Relaxed surfaces of W4O20Na15 (P-1)

Miller indices refer to the conventional cell with roughly a = 11.3 Å, b = 9.3 Å, c = 11.4 Å, alpha = 64.2°, beta = 102.1°, gamma = 116.1°. A slab's termination, or an adsorbate's site, needn't be the most stable one. Unless it was free, the lattice is the bulk crystal's, which may come from another functional.

A (010) slab (30 Na, 40 O and 8 W atoms, net moment 2 μB), relaxed in r2SCAN+U:
78
Lattice="2.37 11.0468 0 -11.3792 0 0 0 0 22.6621" pbc="T T F"
Na -4.716 0.949 6.511
Na -10.771 0.698 6.687
O -0.439 2.545 6.94
O 0.879 7.955 7.008
O -6.181 2.465 7.085
Na -8.101 3.605 7.138
O -4.67 7.922 7.062
Na -6.562 8.98 7.088
Na -1.062 9.057 7.064
Na -2.425 3.539 7.157
O -2.973 10.162 7.578
O -8.485 9.838 7.686
O -9.987 4.545 7.837
O -4.317 4.595 7.757
Na -0.224 6.174 7.855
Na -5.82 6.244 7.97
Na -7.246 0.757 8.059
O -9.432 1.945 8.154
O -3.771 2.054 8.171
O -7.949 7.618 8.245
O -2.249 7.639 8.283
W 0.41 3.121 8.426
W -3.798 8.702 8.429
W -5.237 3.216 8.516
W 1.636 8.662 8.468
O 0.296 9.859 8.805
O -1.051 4.263 8.9
O -6.761 4.358 8.887
O -5.349 9.811 8.858
Na -3.012 5.686 9.279
Na -4.269 0.182 9.352
Na -8.727 5.638 9.363
Na -9.98 0.031 9.497
O 1.052 7.278 9.661
O -5.992 1.77 9.816
O -0.161 1.827 9.806
O -4.573 7.341 9.795
Na -2.365 2.648 10.001
Na -8.024 2.78 10.04
Na -0.991 8.269 10.126
Na -6.651 8.401 10.163
O -3.023 9.279 10.349
O -4.442 3.708 10.37
O -8.854 9.222 10.359
O -10.066 3.77 10.504
Na 0.965 11.018 10.667
Na -0.288 5.41 10.802
Na -4.746 10.866 10.812
Na -6.003 5.363 10.885
O -3.666 1.238 11.306
O -2.255 6.69 11.278
O -7.964 6.786 11.265
O -9.31 1.19 11.359
W -3.778 7.832 11.649
W -5.216 2.347 11.736
W -10.65 2.386 11.697
W -9.425 7.928 11.739
O -6.766 3.409 11.882
O -1.065 3.43 11.92
O -5.244 8.995 11.993
O 0.416 9.103 12.01
Na -1.77 10.292 12.105
Na -3.195 4.805 12.194
Na -8.791 4.874 12.309
O 0.972 6.503 12.328
O -4.698 6.454 12.409
O -0.528 1.209 12.479
O -6.042 0.887 12.586
Na -0.915 7.443 13.026
Na -6.59 7.511 13.007
Na -7.953 1.992 13.102
Na -2.451 2.07 13.076
O -4.344 3.126 13.103
O -2.834 8.584 13.079
O -9.894 3.093 13.157
O -8.576 8.506 13.224
Na 1.75 10.35 13.48
Na -4.299 10.099 13.654

A (010) slab with H added as an adsorbate (1 H, 30 Na, 40 O and 8 W atoms, net moment 1 μB), relaxed in r2SCAN+U with the first 22 atoms held:
79
Lattice="2.37 11.0468 0 -11.3792 0 0 0 0 22.6621" pbc="T T F"
Na -4.716 0.949 6.511
Na -10.771 0.698 6.687
O -0.439 2.545 6.94
O 0.879 7.955 7.008
O -6.181 2.465 7.085
Na -8.101 3.605 7.138
O -4.67 7.922 7.062
Na -6.562 8.98 7.088
Na -1.062 9.057 7.064
Na -2.425 3.539 7.157
O -2.973 10.162 7.578
O -8.485 9.838 7.686
O -9.987 4.545 7.837
O -4.317 4.595 7.757
Na -0.224 6.174 7.855
Na -5.82 6.244 7.97
Na -7.246 0.757 8.059
O -9.432 1.945 8.154
O -3.771 2.054 8.171
O -7.949 7.618 8.245
O -2.249 7.639 8.283
W 0.41 3.121 8.426
W -3.798 8.701 8.432
W -5.241 3.215 8.519
W 1.64 8.65 8.472
O 0.293 9.84 8.81
O -1.077 4.216 8.889
O -6.764 4.351 8.891
O -5.351 9.812 8.867
Na -4.275 0.175 9.348
Na -8.723 5.623 9.33
Na -3.017 5.681 9.278
Na -9.951 0.001 9.561
O 1.053 7.249 9.647
O -0.264 1.728 9.84
O -5.992 1.769 9.82
O -4.574 7.333 9.79
Na -2.418 2.63 9.976
Na -8.058 2.743 10.069
Na -0.991 8.245 10.12
Na -6.648 8.375 10.161
O -3.022 9.275 10.349
O -10.127 3.674 10.369
O -4.433 3.7 10.369
O -8.859 9.18 10.366
Na 0.91 10.887 10.71
Na -0.3 5.34 10.811
Na -4.73 10.86 10.827
Na -5.975 5.351 10.878
O -7.952 6.739 11.229
O -3.663 1.212 11.296
O -2.255 6.689 11.253
O -9.343 1.327 11.455
W 0.442 2.286 11.576
W -3.773 7.814 11.648
W -5.205 2.337 11.748
W -9.421 7.857 11.732
O -6.743 3.413 11.896
O -0.925 3.512 12.023
O -5.248 8.971 11.989
O 0.408 9.007 12.017
Na -8.773 4.772 12.13
Na -1.779 10.277 12.119
Na -3.121 4.789 12.203
O 0.998 6.414 12.322
O -4.676 6.425 12.408
O -0.483 0.958 12.456
O -6.041 0.89 12.601
Na -2.349 2.061 12.984
Na -0.916 7.379 12.996
Na -6.582 7.453 12.997
Na -8.005 2.026 13.099
O -4.288 3.099 13.092
O -2.834 8.563 13.081
O -9.961 3.135 13.225
O -8.575 8.413 13.226
H 0.77 3.746 13.59
Na -4.313 10.088 13.647
Na 1.693 10.2 13.566

A (010) slab with H added as an adsorbate (1 H, 30 Na, 40 O and 8 W atoms, net moment 1 μB), relaxed in r2SCAN+U with the first 22 atoms held:
79
Lattice="2.37 11.0468 0 -11.3792 0 0 0 0 22.6621" pbc="T T F"
Na -4.716 0.949 6.511
Na -10.771 0.698 6.687
O -0.439 2.545 6.94
O 0.879 7.955 7.008
O -6.181 2.465 7.085
Na -8.101 3.605 7.138
O -4.67 7.922 7.062
Na -6.562 8.98 7.088
Na -1.062 9.057 7.064
Na -2.425 3.539 7.157
O -2.973 10.162 7.578
O -8.485 9.838 7.686
O -9.987 4.545 7.837
O -4.317 4.595 7.757
Na -0.224 6.174 7.855
Na -5.82 6.244 7.97
Na -7.246 0.757 8.059
O -9.432 1.945 8.154
O -3.771 2.054 8.171
O -7.949 7.618 8.245
O -2.249 7.639 8.283
W 0.41 3.121 8.426
W -3.798 8.705 8.43
W -5.237 3.211 8.519
W 1.634 8.666 8.465
O 0.294 9.864 8.797
O -1.039 4.28 8.896
O -6.755 4.351 8.905
O -5.346 9.811 8.857
Na -4.254 0.178 9.341
Na -3.012 5.685 9.276
Na -8.725 5.635 9.379
Na -10.003 0.085 9.541
O 1.059 7.287 9.668
O -5.975 1.764 9.82
O -0.161 1.88 9.825
O -4.582 7.331 9.799
Na -2.349 2.674 10.005
Na -8.008 2.753 10.084
Na -0.998 8.261 10.121
Na -6.657 8.415 10.156
O -3.031 9.27 10.342
O -4.419 3.694 10.379
O -8.87 9.241 10.361
O -9.974 3.838 10.53
Na 0.946 11.006 10.681
Na -0.322 5.399 10.835
Na -4.744 10.864 10.809
Na -5.98 5.354 10.889
O -3.614 1.202 11.284
O -2.27 6.68 11.27
O -7.957 6.817 11.287
O -9.406 1.238 11.416
W -3.792 7.814 11.647
W -5.162 2.329 11.747
W -10.693 2.595 11.72
W -9.434 7.946 11.733
O -6.698 3.402 11.923
O -0.987 3.377 11.941
O -5.247 8.993 11.989
O 0.36 9.071 11.999
Na -1.811 10.277 12.072
Na -3.152 4.782 12.221
O 0.989 6.508 12.337
H -10.943 0.278 12.445
Na -8.721 4.919 12.365
O -4.705 6.443 12.425
O -6.012 0.868 12.57
O -0.313 0.869 12.619
Na -2.29 1.976 12.983
Na -0.941 7.394 12.999
Na -6.605 7.555 13.014
Na -7.978 1.974 13.06
O -4.238 3.048 13.11
O -2.841 8.567 13.077
O -9.888 3.185 13.205
O -8.614 8.575 13.22
Na -4.298 10.097 13.648
Na 1.338 10.107 13.744

A (010) slab with H added as an adsorbate (1 H, 30 Na, 40 O and 8 W atoms, net moment 1 μB), relaxed in r2SCAN+U with the first 22 atoms held:
79
Lattice="2.37 11.0468 0 -11.3792 0 0 0 0 22.6621" pbc="T T F"
Na -4.716 0.949 6.511
Na -10.771 0.698 6.687
O -0.439 2.545 6.94
O 0.879 7.955 7.008
O -6.181 2.465 7.085
Na -8.101 3.605 7.138
O -4.67 7.922 7.062
Na -6.562 8.98 7.088
Na -1.062 9.057 7.064
Na -2.425 3.539 7.157
O -2.973 10.162 7.578
O -8.485 9.838 7.686
O -9.987 4.545 7.837
O -4.317 4.595 7.757
Na -0.224 6.174 7.855
Na -5.82 6.244 7.97
Na -7.246 0.757 8.059
O -9.432 1.945 8.154
O -3.771 2.054 8.171
O -7.949 7.618 8.245
O -2.249 7.639 8.283
W 0.41 3.121 8.426
W -3.8 8.703 8.43
W -5.238 3.213 8.515
W 1.636 8.657 8.47
O 0.295 9.853 8.803
O -1.061 4.249 8.883
O -6.758 4.36 8.888
O -5.356 9.814 8.852
Na -4.266 0.18 9.348
Na -3.019 5.691 9.281
Na -8.722 5.629 9.351
Na -7.585 11.039 9.483
O 1.046 7.263 9.651
O -5.977 1.777 9.814
O -0.209 1.823 9.849
O -4.58 7.347 9.79
Na -2.377 2.661 9.981
Na -8 2.786 10.043
Na -0.996 8.275 10.12
Na -6.653 8.392 10.165
O -3.03 9.292 10.344
O -10.068 3.698 10.446
O -4.423 3.713 10.372
O -8.859 9.198 10.359
Na -0.275 5.399 10.741
Na 0.954 10.972 10.676
Na -4.736 10.878 10.809
Na -5.993 5.365 10.884
O -9.215 1.181 11.319
O -3.634 1.235 11.287
O -2.266 6.722 11.259
O -7.973 6.76 11.253
W -3.782 7.844 11.649
W -10.631 2.261 11.654
W -5.178 2.351 11.745
W -9.438 7.894 11.734
O -6.724 3.416 11.899
O -5.255 9.006 11.987
O 0.407 9.067 12.003
O -1.024 3.688 12.088
Na -1.774 10.302 12.111
Na -3.179 4.828 12.189
Na -8.813 4.833 12.255
O 0.958 6.464 12.322
O -0.424 1.063 12.422
O -4.699 6.462 12.407
O -6.014 0.893 12.586
H -0.542 4.139 12.792
Na -2.321 2.078 12.968
Na -0.929 7.438 13.002
Na -6.594 7.502 13.002
Na -7.935 2.017 13.102
O -9.938 3.066 13.114
O -4.275 3.103 13.101
O -2.843 8.593 13.082
O -8.593 8.456 13.226
Na 1.724 10.286 13.511
Na -4.309 10.112 13.648

A (010) slab with H added as an adsorbate (1 H, 30 Na, 40 O and 8 W atoms, net moment 1 μB), relaxed in r2SCAN+U with the first 22 atoms held:
79
Lattice="2.37 11.0468 0 -11.3792 0 0 0 0 22.6621" pbc="T T F"
Na -4.716 0.949 6.511
Na -10.771 0.698 6.687
O -0.439 2.545 6.94
O 0.879 7.955 7.008
O -6.181 2.465 7.085
Na -8.101 3.605 7.138
O -4.67 7.922 7.062
Na -6.562 8.98 7.088
Na -1.062 9.057 7.064
Na -2.425 3.539 7.157
O -2.973 10.162 7.578
O -8.485 9.838 7.686
O -9.987 4.545 7.837
O -4.317 4.595 7.757
Na -0.224 6.174 7.855
Na -5.82 6.244 7.97
Na -7.246 0.757 8.059
O -9.432 1.945 8.154
O -3.771 2.054 8.171
O -7.949 7.618 8.245
O -2.249 7.639 8.283
W 0.41 3.121 8.426
W -3.8 8.704 8.428
W -5.243 3.215 8.518
W 1.639 8.659 8.467
O 0.3 9.857 8.807
O -1.05 4.263 8.89
O -6.763 4.35 8.896
O -5.347 9.814 8.851
Na -4.255 0.183 9.348
Na -3.019 5.691 9.282
Na -8.72 5.618 9.366
Na -10.003 0.068 9.461
O 1.057 7.273 9.66
O -5.977 1.774 9.82
O -0.203 1.839 9.85
O -4.576 7.35 9.795
Na -2.398 2.661 9.965
Na -8.046 2.722 10.086
Na -0.99 8.285 10.119
Na -6.647 8.409 10.156
O -3.022 9.292 10.347
O -4.43 3.715 10.371
O -8.846 9.22 10.357
O -10.049 3.7 10.47
Na 0.983 10.982 10.685
Na -0.289 5.451 10.773
Na -4.703 10.878 10.797
Na -5.99 5.368 10.885
O -3.637 1.237 11.295
O -2.258 6.723 11.264
O -7.955 6.782 11.26
O -9.229 1.084 11.377
W -5.186 2.357 11.746
W 0.4 2.565 11.748
W -3.775 7.848 11.65
W -9.417 7.921 11.736
H -9.583 0.305 11.822
O -6.73 3.422 11.898
O -1.075 3.596 11.943
O -5.249 9.018 11.992
O 0.41 9.077 12.007
Na -1.768 10.299 12.103
Na -3.16 4.827 12.199
Na -8.792 4.844 12.267
O 0.989 6.492 12.327
O -4.691 6.467 12.41
O -0.386 1.043 12.463
O -6.016 0.903 12.593
Na -2.36 2.048 12.998
Na -0.917 7.426 13.013
Na -6.584 7.511 13.006
Na -7.982 2.028 13.071
O -9.952 3.092 13.12
O -4.278 3.115 13.1
O -2.834 8.595 13.083
O -8.569 8.512 13.218
Na 1.646 10.275 13.559
Na -4.293 10.122 13.653

A (010) slab (30 Na, 40 O and 8 W atoms, net moment 2 μB), relaxed in r2SCAN+U with the first 22 atoms held:
78
Lattice="2.37 11.0468 0 -11.3792 0 0 0 0 22.6621" pbc="T T F"
Na -4.716 0.949 6.511
Na -10.771 0.698 6.687
O -0.439 2.545 6.94
O 0.879 7.955 7.008
O -6.181 2.465 7.085
Na -8.101 3.605 7.138
O -4.67 7.922 7.062
Na -6.562 8.98 7.088
Na -1.062 9.057 7.064
Na -2.425 3.539 7.157
O -2.973 10.162 7.578
O -8.485 9.838 7.686
O -9.987 4.545 7.837
O -4.317 4.595 7.757
Na -0.224 6.174 7.855
Na -5.82 6.244 7.97
Na -7.246 0.757 8.059
O -9.432 1.945 8.154
O -3.771 2.054 8.171
O -7.949 7.618 8.245
O -2.249 7.639 8.283
W 0.41 3.121 8.426
W -3.799 8.702 8.429
W -5.238 3.216 8.515
W 1.637 8.658 8.468
O 0.3 9.858 8.808
O -1.044 4.276 8.887
O -6.757 4.362 8.885
O -5.346 9.813 8.855
Na -4.257 0.181 9.349
Na -3.015 5.694 9.28
Na -8.718 5.637 9.353
Na -10.03 0.063 9.509
O 1.051 7.27 9.654
O -5.985 1.775 9.819
O -0.22 1.863 9.839
O -4.574 7.349 9.795
Na -2.396 2.669 9.971
Na -8.002 2.803 10.037
Na -0.989 8.284 10.12
Na -6.649 8.411 10.159
O -3.02 9.291 10.348
O -4.438 3.712 10.37
O -8.853 9.207 10.358
O -10.022 3.702 10.483
Na 0.989 10.981 10.688
Na -0.302 5.45 10.77
Na -4.713 10.872 10.798
Na -5.987 5.374 10.882
O -3.649 1.233 11.299
O -9.302 1.275 11.306
O -2.255 6.723 11.264
O -7.956 6.773 11.253
W -5.197 2.353 11.747
W -3.772 7.846 11.651
W -9.42 7.907 11.737
W 0.413 2.566 11.77
O -6.739 3.426 11.899
O -1.086 3.587 11.922
O -5.245 9.013 11.991
O 0.421 9.079 12.018
Na -1.76 10.291 12.108
Na -3.159 4.821 12.199
Na -8.789 4.849 12.283
O 0.978 6.479 12.312
O -4.687 6.463 12.409
O -0.365 1.039 12.468
O -6.043 0.906 12.589
Na -2.363 2.043 12.994
Na -0.914 7.425 13.02
Na -6.581 7.505 13.002
Na -8.009 2.036 13.071
O -4.286 3.108 13.099
O -2.833 8.594 13.085
O -9.988 3.125 13.164
O -8.574 8.461 13.232
Na 1.725 10.268 13.552
Na -4.299 10.117 13.654
